Relaxed structures from a DFT study of these cases:
- an O vacancy near the interface of amorphous HfO2 on amorphous InGaZn4O7
- an O vacancy with added Cl near the interface of amorphous HfO2 on amorphous InGaZn4O7

They can include metastable forms and reference structures, such as a clean host or a free molecule. Learned potentials proposed many of the starting structures, and made any amorphous part.

A periodic cell (ClGa11Hf40In11O156Zn44, net moment 1 μB), relaxed in r2SCAN:
263
Lattice="11 0 0 0 11 0 0 0 26.5684" pbc="T T T"
O 4.391 8.605 0.124
O 10.94 7.109 0.553
O 2.953 6.458 0.653
In 1.475 2.516 0.848
O 6.765 8.965 0.919
O 9.71 9.491 0.869
Zn 7.336 7.108 1.124
Zn 0.138 10.79 1.057
O 6.174 5.548 1.305
Zn 5.895 1.792 1.44
O 1.881 9.972 1.356
O 1.283 4.476 1.471
Zn 2.87 8.36 1.455
O 5.174 10.976 1.514
In 7.984 10.505 1.595
O 10.852 1.573 2.01
Zn 4.427 5.998 1.975
Zn 3.322 0.053 2.127
Zn 10.159 7.92 2.183
O 7.791 1.446 2.293
O 2.625 1.847 2.467
Zn 5.535 9.137 2.526
O 5.376 3.258 2.553
O 8.892 4.127 2.662
Zn 6.916 4.361 2.693
Ga 9.291 2.363 2.765
O 8.414 7.261 2.784
O 4.234 7.792 2.863
Zn 1.464 5.175 3.218
O 3.446 5.413 3.604
O 0.105 6.507 3.634
O 7.046 9.959 3.578
Zn 0.978 1.839 3.706
In 3.73 3.211 3.74
O 10.268 9.173 3.889
O 3.994 10.564 3.977
In 9.034 5.712 4.115
Zn 5.785 0.245 4.372
O 1.708 3.523 4.424
O 9.954 1.873 4.498
O 2.192 8.351 4.541
Zn 8.211 8.706 4.477
O 7.08 4.887 4.611
Ga 3.614 7.033 4.607
Zn 10.15 10.938 4.698
Ga 0.407 7.951 4.751
O 5.033 2.06 5.016
O 1.277 0.292 5.066
Ga 2.745 10.024 5.148
Zn 6.374 3.364 5.476
O 8.268 7.197 5.675
O 5.055 7.385 5.699
Zn 1.05 4.692 5.898
O 10.05 4.962 5.852
Zn 9.565 3.067 6.087
Zn 6.523 6.14 6.094
O 8.892 10.363 6.069
O 2.395 6.094 6.241
O 6.007 10.846 6.376
Ga 1.191 1.35 6.614
O 0.102 7.923 6.558
O 7.773 2.42 6.706
Zn 5.369 8.983 6.736
Zn 4.675 1.317 6.756
Ga 7.702 0.506 6.889
O 0.461 2.992 6.9
O 5.36 4.503 6.881
O 3.298 9.484 6.866
In 9.467 6.56 7.315
Zn 10.217 9.553 7.326
O 2.853 1.125 7.389
Zn 3.709 5.286 7.465
Zn 1.999 7.653 7.533
O 0.101 0.289 7.671
O 7.634 5.524 7.991
In 6.6 3.639 8.416
O 6.351 8.35 8.362
Ga 2.671 10.456 8.443
O 5.222 2.02 8.504
O 7.736 0.287 8.705
Zn 0.643 3.896 8.675
O 10.708 5.589 8.729
O 9.45 8.391 8.744
O 3.487 6.882 8.845
O 1.48 9.079 8.829
O 2.604 4.131 8.858
Zn 3.311 2.344 9.203
Ga 0.231 0.921 9.399
Zn 4.621 8.352 9.446
Zn 5.778 0.496 9.518
In 6.701 6.453 9.612
O 4.2 10.252 9.582
In 7.769 9.34 9.719
O 2.026 0.761 9.82
O 10.666 2.598 9.759
O 5.329 4.873 10.082
In 10.978 8.95 10.296
Zn 8.294 1.349 10.424
O 7.345 3.083 10.434
In 3.258 5.475 10.432
O 10.099 10.886 10.374
Ga 10.265 5.932 10.452
O 8.417 6.149 10.874
O 5.978 7.962 10.887
O 6.922 10.941 11.009
O 4.012 2.094 11.064
O 0.501 7.122 11.114
Zn 5.519 3.327 11.375
O 8.885 8.904 11.525
In 3.342 10.975 11.506
Zn 8.378 4.282 11.589
Zn 10.841 2.659 11.682
O 10.376 4.553 11.699
O 1.581 9.784 11.928
O 2.21 4.556 12.054
O 3.636 6.791 12.155
Zn 2.03 7.937 12.204
O 9.184 1.627 12.313
Zn 9.504 10.639 12.254
Zn 2.647 2.642 12.392
Zn 8.275 7.379 12.545
Ga 5.094 7.825 12.583
O 4.667 9.653 12.599
Zn 6.535 10.237 12.695
O 0.933 1.819 13.01
Zn 0.516 5.431 13.061
O 5.04 3.918 13.25
O 6.507 6.936 13.411
O 3.615 0.906 13.472
O 8.176 4.173 13.54
Zn 3.371 5.121 13.605
Cl 6.633 1.498 13.684
Zn 1.112 10.84 13.697
O 1.38 7.07 13.808
Ga 8.737 2.473 13.917
O 9.512 6.72 13.913
O 10.205 9.975 13.924
Zn 6.421 5.015 13.973
O 7.199 9.43 14.27
O 2.74 3.206 14.414
Zn 10.779 8.114 14.353
O 10.81 4.29 14.604
Zn 4.073 10.226 14.562
O 4.519 8.145 14.739
Hf 4.483 2.301 14.773
O 2.196 9.629 14.863
Hf 0.896 2.618 15.042
O 9.693 1.772 15.289
Hf 9.228 5.327 15.374
Hf 8.759 10.168 15.423
O 3.073 5.707 15.469
Hf 2.576 7.666 15.461
Hf 6.468 7.79 15.531
O 1.128 0.764 15.591
O 7.198 5.849 15.618
O 4.731 0.691 16.022
O 4.978 3.745 16.11
O 8.175 3.747 16.226
O 0.658 7.885 16.203
O 8.478 8.283 16.165
O 7.612 0.514 16.408
O 10.287 9.955 16.65
O 1.729 3.288 16.808
Hf 1.357 10.249 16.905
O 5.369 6.596 17.036
O 5.909 9.132 16.984
Hf 3.297 4.621 17.185
O 9.802 6.001 17.171
O 2.921 8.787 17.205
Hf 8.742 2.083 17.282
Hf 6.569 4.715 17.406
Hf 5.879 0.093 17.623
Hf 10.157 7.989 17.551
O 1.966 0.691 18.115
O 10.214 3.493 18.125
Hf 4.486 7.948 18.206
O 10.2 1.006 18.284
O 2.946 6.26 18.332
O 7.24 2.911 18.355
Hf 0.902 2.285 18.543
O 4.856 4.308 18.531
O 7.651 5.809 18.746
O 0.36 9.386 18.692
O 7.559 0.37 18.903
O 8.75 8.683 18.923
O 4.768 9.92 18.938
O 5.107 1.511 19.197
O 2.307 3.822 19.191
Hf 9.533 5.106 19.214
O 0.248 6.839 19.299
Hf 9.382 10.607 19.577
O 5.629 7.449 19.845
Hf 4.185 3.242 20.105
Hf 1.816 5.679 20.108
Hf 7.202 2.008 20.328
Hf 7.656 7.716 20.317
O 8.627 3.656 20.425
Hf 1.087 8.798 20.433
O 0.634 2.005 20.542
Hf 4.363 10.988 20.542
O 2.743 7.566 20.646
O 2.405 10.325 20.59
O 10.935 4.678 20.747
O 8.984 1.137 20.828
O 8.966 6.415 20.945
O 5.889 3.425 21.117
O 10.879 10.363 21.077
O 3.341 1.676 21.191
O 3.538 4.976 21.204
O 8.347 9.533 21.278
O 6.179 0.512 21.397
Hf 10.01 2.746 21.589
Hf 4.685 7.391 21.69
Hf 1.588 0.731 21.878
O 4.708 9.46 21.883
O 10.95 7.982 22.07
O 6.706 8.001 22.174
O 1.393 5.928 22.324
Hf 10.195 5.905 22.496
O 5.744 5.888 22.624
O 7.836 2.529 22.671
Hf 6.586 10.054 22.728
O 1.708 3.208 22.94
Hf 9.892 9.873 22.875
O 10.826 1.151 22.96
Hf 6.538 4.076 22.986
O 1.621 9.711 23.024
O 10.287 3.948 23.216
Hf 2.92 4.642 23.151
O 8.265 5.492 23.446
O 3.57 7.303 23.377
Hf 1.535 7.697 23.48
O 4.614 3.481 23.628
O 8.283 10.895 23.556
O 2.361 0.972 23.809
O 8.837 8.268 23.785
Hf 7.103 7.085 24.108
O 5.727 0.591 24.209
Hf 0.525 2.454 24.51
O 10.941 6.716 24.479
O 6.059 8.895 24.506
Hf 7.745 1.506 24.666
O 2.437 5.676 24.845
O 10.771 9.683 24.761
Hf 4.065 1.877 24.855
Zn 9.135 4.141 24.919
O 7.184 3.582 24.978
O 9.534 2.092 25.118
Hf 1.845 10.415 25.054
O 5.593 6.099 25.24
O 2.127 8.387 25.303
Hf 3.906 7.144 25.482
O 2.4 2.919 25.576
O 10.981 4.103 25.742
Hf 9.84 8.102 25.66
O 3.676 0.025 25.77
O 8.176 7.007 25.915
O 0.81 0.891 26.051
Hf 5.564 10.173 26.077
O 7.295 0.366 26.306
Zn 5.911 4.393 26.28
O 5.126 2.586 26.366
Hf 1.087 5.644 26.412

A periodic cell (ClGa11Hf40In11O156Zn44, charge +1), relaxed in r2SCAN:
263
Lattice="11 0 0 0 11 0 0 0 26.5684" pbc="T T T"
O 4.388 8.612 0.152
O 10.948 7.111 0.556
O 2.956 6.472 0.669
In 1.484 2.506 0.85
O 6.779 8.969 0.919
O 9.727 9.496 0.863
Zn 7.35 7.114 1.127
Zn 0.176 10.774 1.057
O 6.192 5.55 1.311
Zn 5.922 1.797 1.421
O 1.299 4.468 1.488
Zn 2.869 8.363 1.462
O 1.872 9.959 1.531
O 5.185 10.986 1.511
In 8.001 10.514 1.574
O 10.88 1.567 2.018
Zn 4.445 6.017 1.964
Zn 3.348 0.065 2.148
Zn 10.19 7.937 2.179
O 7.822 1.448 2.294
O 2.651 1.863 2.475
Zn 5.55 9.164 2.521
O 5.428 3.244 2.575
O 8.926 4.131 2.674
Zn 6.952 4.371 2.686
Ga 9.322 2.366 2.756
O 8.447 7.271 2.791
O 4.267 7.802 2.878
Zn 1.51 5.181 3.224
O 3.489 5.423 3.618
O 7.079 9.968 3.576
Zn 1.011 1.853 3.708
In 3.767 3.214 3.734
O 0.148 6.508 3.653
O 10.306 9.174 3.895
O 4.059 10.574 3.986
In 9.073 5.721 4.113
Zn 5.848 0.258 4.391
O 1.753 3.525 4.447
O 9.991 1.883 4.495
Zn 8.242 8.707 4.454
O 7.116 4.91 4.607
Ga 3.674 7.061 4.595
O 2.233 8.356 4.606
Zn 10.189 10.948 4.67
Ga 0.442 7.957 4.762
O 5.063 2.064 5.028
O 1.325 0.313 5.079
Ga 2.795 10.048 5.139
Zn 6.392 3.384 5.456
O 8.298 7.218 5.686
O 5.079 7.422 5.735
Zn 1.069 4.676 5.909
O 10.077 4.973 5.864
Zn 9.584 3.08 6.069
Zn 6.55 6.17 6.073
O 8.939 10.413 6.054
O 2.407 6.074 6.249
O 6.105 10.879 6.414
Ga 1.221 1.347 6.634
O 0.111 7.929 6.569
O 7.797 2.482 6.695
Zn 4.722 1.294 6.76
Zn 5.423 9.028 6.764
Ga 7.781 0.577 6.924
O 0.452 2.967 6.915
O 5.402 4.546 6.853
O 3.396 9.59 6.851
In 9.493 6.566 7.321
Zn 10.193 9.562 7.307
O 2.891 1.196 7.421
Zn 3.742 5.276 7.453
Zn 2.047 7.602 7.494
O 0.258 0.19 7.72
O 7.652 5.582 8.028
O 5.289 2.065 8.45
In 6.61 3.708 8.414
O 6.402 8.426 8.416
Ga 2.693 10.492 8.422
O 8.198 0.383 8.68
Zn 0.639 3.868 8.695
O 10.72 5.579 8.743
O 2.603 4.128 8.817
O 3.544 6.847 8.826
O 9.512 8.398 8.793
O 1.661 8.993 8.803
Zn 3.292 2.357 9.175
Ga 0.214 0.877 9.437
Zn 4.603 8.374 9.451
In 6.718 6.522 9.642
In 7.84 9.501 9.63
O 4.184 10.259 9.587
Zn 5.522 0.754 9.793
O 10.652 2.557 9.766
O 2.022 0.744 9.853
O 5.362 4.872 10.043
In 0.186 8.924 10.208
Zn 8.262 1.435 10.387
O 7.357 3.162 10.419
In 3.309 5.448 10.414
O 10.219 10.725 10.444
Ga 10.244 5.935 10.45
O 6.861 0.037 10.876
O 8.419 6.188 10.904
O 5.801 7.855 10.919
O 4.157 1.986 10.958
O 0.401 7.148 11.187
Zn 5.537 3.366 11.382
In 3.338 10.867 11.521
Zn 8.369 4.313 11.623
Zn 10.864 2.67 11.694
O 10.376 4.555 11.699
O 8.406 9.06 11.676
O 2.302 4.388 11.925
O 1.606 9.693 11.918
O 9.177 1.619 12.245
O 3.567 6.707 12.206
Zn 9.507 10.627 12.245
Zn 1.994 7.858 12.276
Zn 2.699 2.528 12.36
Zn 6.683 9.992 12.499
Zn 8.235 7.364 12.589
O 4.723 9.626 12.614
Ga 5.019 7.76 12.657
O 0.929 1.769 12.989
O 5.032 3.865 13.234
Zn 0.25 5.513 13.168
O 3.58 0.899 13.401
O 6.478 6.88 13.43
O 8.14 4.13 13.544
Cl 6.618 1.387 13.627
Zn 3.257 5.051 13.569
Zn 1.1 10.795 13.698
Ga 8.677 2.409 13.878
O 9.523 6.659 13.9
O 1.325 7.008 13.858
O 10.186 9.931 13.897
Zn 6.381 4.971 14.007
O 7.15 9.396 14.304
O 2.729 3.159 14.41
Zn 10.746 8.105 14.419
Zn 4.105 10.193 14.541
O 10.749 4.23 14.637
Hf 4.491 2.271 14.745
O 4.496 8.082 14.717
O 2.208 9.579 14.832
Hf 0.882 2.575 15.016
O 9.628 1.694 15.25
Hf 9.188 5.285 15.435
O 3.045 5.66 15.445
Hf 8.721 10.158 15.399
Hf 2.568 7.625 15.49
Hf 6.454 7.77 15.54
O 1.106 0.721 15.565
O 7.181 5.821 15.637
O 4.709 0.642 15.977
O 4.968 3.703 16.085
O 8.481 8.244 16.149
O 8.152 3.713 16.232
O 0.65 7.877 16.227
O 7.57 0.481 16.408
O 10.261 9.933 16.622
O 1.69 3.254 16.791
Hf 1.336 10.227 16.902
O 5.332 6.567 17.039
O 5.88 9.098 16.988
Hf 3.266 4.579 17.16
O 9.798 5.986 17.201
O 2.909 8.773 17.207
Hf 8.708 2.038 17.276
Hf 6.534 4.684 17.418
Hf 5.849 0.064 17.617
Hf 10.129 7.988 17.558
O 1.936 0.678 18.096
O 10.181 3.467 18.122
Hf 4.457 7.913 18.224
O 10.174 0.985 18.272
O 2.908 6.227 18.288
O 7.217 2.883 18.355
Hf 0.873 2.272 18.535
O 4.82 4.271 18.513
O 7.621 5.769 18.743
O 0.314 9.405 18.689
O 7.538 0.349 18.895
O 8.718 8.671 18.917
O 4.754 9.891 18.941
O 5.082 1.485 19.187
O 2.281 3.801 19.18
Hf 9.491 5.067 19.225
O 0.273 6.883 19.335
Hf 9.37 10.59 19.573
O 5.627 7.427 19.849
Hf 4.159 3.221 20.104
Hf 1.811 5.668 20.091
Hf 7.179 1.98 20.322
Hf 7.641 7.714 20.33
O 8.599 3.635 20.43
Hf 1.065 8.763 20.415
O 0.61 1.992 20.54
Hf 4.34 10.966 20.535
O 2.763 7.559 20.59
O 2.386 10.305 20.557
O 10.918 4.671 20.74
O 8.965 1.118 20.825
O 8.955 6.404 20.933
O 5.869 3.403 21.112
O 10.866 10.343 21.074
O 3.314 1.657 21.178
O 3.529 4.97 21.186
O 8.334 9.519 21.278
O 6.157 0.497 21.399
Hf 9.988 2.724 21.595
Hf 4.67 7.387 21.688
Hf 1.57 0.702 21.851
O 4.685 9.45 21.89
O 10.93 7.981 22.081
O 6.689 7.996 22.184
O 1.387 5.945 22.311
Hf 10.194 5.892 22.479
O 5.723 5.877 22.631
O 7.831 2.515 22.672
Hf 6.554 10.051 22.743
Hf 9.863 9.863 22.864
O 10.823 1.146 22.958
O 1.716 3.255 22.969
Hf 6.532 4.067 22.973
O 1.644 9.704 22.998
O 10.28 3.938 23.214
Hf 2.939 4.679 23.152
O 8.257 5.49 23.433
O 3.544 7.277 23.367
Hf 1.51 7.699 23.49
O 4.612 3.48 23.63
O 8.263 10.886 23.558
O 2.359 0.988 23.78
O 8.812 8.272 23.798
Hf 7.092 7.073 24.112
O 5.713 0.579 24.217
Hf 0.531 2.464 24.501
O 10.93 6.706 24.485
O 6.02 8.876 24.517
Hf 7.748 1.51 24.661
O 10.783 9.654 24.73
Hf 4.058 1.883 24.854
Zn 9.133 4.143 24.917
O 2.436 5.683 24.866
O 7.18 3.583 24.97
Hf 1.841 10.427 24.999
O 9.536 2.089 25.115
O 5.58 6.103 25.252
O 2.139 8.411 25.301
Hf 3.902 7.164 25.483
O 2.397 2.909 25.588
Hf 9.836 8.092 25.655
O 3.656 0.024 25.771
O 10.98 4.098 25.753
O 8.178 6.989 25.918
O 0.819 0.87 26.05
Hf 5.551 10.178 26.077
O 7.281 0.381 26.31
Zn 5.909 4.399 26.272
O 5.119 2.595 26.369
Hf 1.088 5.634 26.425

A periodic cell (ClGa11Hf40In11O156Zn44, charge +1), relaxed in r2SCAN:
263
Lattice="11 0 0 0 11 0 0 0 26.5684" pbc="T T T"
O 4.39 8.622 0.144
O 10.947 7.123 0.561
O 2.954 6.481 0.66
In 1.461 2.53 0.841
O 6.775 8.979 0.915
O 9.716 9.504 0.874
Zn 0.155 10.792 1.049
Zn 7.338 7.123 1.121
O 6.179 5.563 1.312
Zn 5.908 1.81 1.421
Zn 2.856 8.374 1.438
O 1.295 4.489 1.482
O 1.861 9.973 1.484
O 5.179 10.996 1.509
In 7.99 10.525 1.579
O 10.856 1.582 2.017
Zn 4.428 6.023 1.962
Zn 3.331 0.08 2.118
Zn 10.173 7.942 2.18
O 7.797 1.457 2.307
O 2.626 1.872 2.463
Zn 5.535 9.172 2.504
O 5.397 3.264 2.562
O 8.902 4.138 2.68
Zn 6.928 4.379 2.689
Ga 9.3 2.373 2.764
O 8.428 7.277 2.794
O 4.248 7.817 2.867
Zn 1.484 5.195 3.222
O 3.463 5.442 3.62
O 7.058 9.973 3.576
Zn 0.991 1.853 3.702
In 3.735 3.23 3.719
O 0.122 6.518 3.653
O 10.279 9.181 3.905
O 4.021 10.591 3.962
In 9.047 5.727 4.117
Zn 5.81 0.268 4.365
O 1.722 3.534 4.436
Zn 8.212 8.698 4.444
O 9.962 1.885 4.503
O 7.087 4.915 4.612
Ga 3.664 7.083 4.579
O 2.213 8.361 4.618
Zn 10.157 10.951 4.685
Ga 0.42 7.963 4.762
O 5.034 2.084 5.009
O 1.292 0.317 5.08
Ga 2.773 10.063 5.132
Zn 6.364 3.393 5.461
O 8.266 7.221 5.69
O 5.059 7.424 5.73
Zn 1.04 4.679 5.908
O 10.044 4.978 5.862
Zn 9.558 3.086 6.075
Zn 6.522 6.169 6.082
O 8.913 10.412 6.081
O 2.371 6.063 6.28
O 6.054 10.899 6.382
Ga 1.175 1.359 6.631
O 0.077 7.923 6.566
Zn 4.665 1.324 6.731
O 7.77 2.478 6.7
Zn 5.41 9.035 6.751
O 3.412 9.627 6.831
Ga 7.737 0.571 6.895
O 0.43 2.991 6.918
O 5.369 4.543 6.869
In 9.463 6.566 7.323
Zn 10.195 9.556 7.317
O 2.847 1.213 7.405
Zn 3.708 5.273 7.482
Zn 1.988 7.574 7.515
O 0.14 0.255 7.702
O 7.626 5.568 8.027
In 6.577 3.695 8.422
O 6.386 8.42 8.402
Ga 2.709 10.502 8.403
O 5.226 2.065 8.459
O 7.846 0.377 8.707
Zn 0.617 3.89 8.702
O 10.706 5.605 8.743
O 1.607 9.043 8.733
O 9.503 8.411 8.807
O 2.579 4.137 8.868
O 3.497 6.863 8.851
Zn 3.289 2.351 9.197
Ga 0.212 0.897 9.433
Zn 4.595 8.365 9.444
Zn 5.742 0.557 9.477
In 6.693 6.502 9.642
O 4.213 10.271 9.55
In 7.827 9.445 9.686
O 2.016 0.722 9.821
O 10.647 2.57 9.77
O 5.322 4.875 10.052
In 0.204 8.972 10.217
O 7.332 3.166 10.429
In 3.267 5.464 10.447
O 10.152 10.754 10.402
Zn 8.197 1.417 10.483
Ga 10.243 5.976 10.457
O 6.814 0.039 10.948
O 8.411 6.21 10.894
O 5.83 7.884 10.903
O 4.018 2.086 11.029
O 0.44 7.177 11.155
Zn 5.508 3.335 11.374
In 3.419 10.948 11.499
Zn 8.367 4.334 11.613
Zn 10.829 2.679 11.695
O 10.364 4.573 11.677
O 8.43 9.066 11.702
O 1.648 9.743 11.88
O 2.19 4.507 12.028
O 3.589 6.732 12.199
O 9.172 1.618 12.272
Zn 2.021 7.913 12.282
Zn 9.533 10.628 12.255
Zn 2.643 2.595 12.383
Zn 8.242 7.366 12.598
Ga 5.04 7.779 12.644
O 4.722 9.632 12.606
Zn 6.684 10.017 12.553
O 0.916 1.789 12.988
Zn 0.494 5.397 13.081
O 5.031 3.89 13.234
O 3.591 0.884 13.441
O 6.48 6.89 13.427
O 8.153 4.146 13.535
Zn 3.34 5.075 13.606
Cl 6.626 1.42 13.66
Zn 1.14 10.815 13.685
O 1.352 7.018 13.837
Ga 8.686 2.433 13.904
O 9.502 6.691 13.913
O 10.215 9.935 13.901
Zn 6.396 4.978 14.01
O 7.161 9.406 14.321
O 2.733 3.167 14.403
Zn 10.766 8.084 14.386
Zn 4.109 10.194 14.539
O 10.792 4.253 14.594
O 4.51 8.096 14.722
Hf 4.488 2.265 14.759
O 2.214 9.58 14.823
Hf 0.886 2.583 15.031
O 9.669 1.723 15.256
Hf 9.223 5.3 15.39
Hf 8.747 10.154 15.409
O 3.059 5.672 15.461
Hf 2.577 7.635 15.483
Hf 6.468 7.773 15.544
O 1.133 0.726 15.561
O 7.201 5.829 15.631
O 4.722 0.655 16.002
O 4.974 3.715 16.085
O 8.171 3.717 16.21
O 0.66 7.882 16.216
O 8.484 8.263 16.172
O 7.602 0.486 16.413
O 10.282 9.942 16.633
O 1.71 3.26 16.795
Hf 1.352 10.228 16.897
O 5.349 6.571 17.039
O 5.893 9.102 16.995
Hf 3.285 4.59 17.175
O 9.811 5.988 17.175
O 2.923 8.777 17.201
Hf 8.73 2.057 17.271
Hf 6.558 4.692 17.406
Hf 5.868 0.068 17.622
Hf 10.145 7.985 17.552
O 1.946 0.68 18.099
O 10.202 3.477 18.116
Hf 4.474 7.923 18.219
O 10.186 0.994 18.278
O 7.232 2.887 18.345
O 2.927 6.237 18.306
Hf 0.888 2.275 18.539
O 4.843 4.279 18.516
O 7.644 5.778 18.734
O 0.345 9.391 18.687
O 7.545 0.347 18.905
O 8.743 8.674 18.927
O 4.76 9.902 18.942
O 5.099 1.495 19.194
O 2.297 3.808 19.182
Hf 9.518 5.085 19.212
O 0.26 6.856 19.318
Hf 9.377 10.598 19.574
O 5.636 7.434 19.849
Hf 4.175 3.23 20.105
Hf 1.817 5.672 20.095
Hf 7.191 1.99 20.318
Hf 7.654 7.718 20.329
O 8.615 3.641 20.418
Hf 1.078 8.778 20.421
O 0.619 1.998 20.541
Hf 4.353 10.977 20.539
O 2.758 7.562 20.608
O 2.396 10.314 20.572
O 10.927 4.673 20.747
O 8.973 1.125 20.829
O 8.96 6.405 20.937
O 5.883 3.413 21.113
O 10.873 10.351 21.073
O 3.325 1.666 21.18
O 3.537 4.974 21.192
O 8.341 9.527 21.283
O 6.168 0.507 21.403
Hf 9.994 2.735 21.592
Hf 4.68 7.391 21.688
Hf 1.578 0.716 21.858
O 4.699 9.455 21.887
O 10.938 7.982 22.08
O 6.699 7.999 22.183
O 1.393 5.943 22.317
Hf 10.199 5.897 22.48
O 5.731 5.885 22.635
O 7.842 2.527 22.674
Hf 6.57 10.054 22.736
Hf 9.877 9.873 22.868
O 10.826 1.148 22.96
O 1.717 3.244 22.954
Hf 6.537 4.074 22.976
O 1.63 9.712 23.009
O 10.288 3.943 23.218
Hf 2.936 4.67 23.15
O 8.265 5.495 23.439
O 3.556 7.299 23.37
Hf 1.52 7.701 23.488
O 4.616 3.483 23.627
O 8.272 10.893 23.561
O 2.362 0.988 23.788
O 8.823 8.276 23.797
Hf 7.1 7.08 24.11
O 5.718 0.587 24.22
Hf 0.53 2.469 24.498
O 10.939 6.715 24.492
O 6.032 8.885 24.514
Hf 7.751 1.516 24.66
O 10.776 9.675 24.748
Hf 4.058 1.889 24.854
Zn 9.135 4.149 24.918
O 2.442 5.692 24.857
O 7.181 3.589 24.973
Hf 1.839 10.431 25.013
O 9.537 2.098 25.119
O 5.587 6.111 25.253
O 2.136 8.413 25.303
Hf 3.909 7.17 25.476
O 2.396 2.922 25.579
Hf 9.838 8.103 25.657
O 3.659 0.033 25.774
O 10.984 4.104 25.757
O 8.179 7 25.921
O 0.815 0.887 26.052
Hf 5.556 10.188 26.068
O 7.284 0.392 26.312
Zn 5.907 4.407 26.272
O 5.116 2.605 26.369
Hf 1.087 5.652 26.413
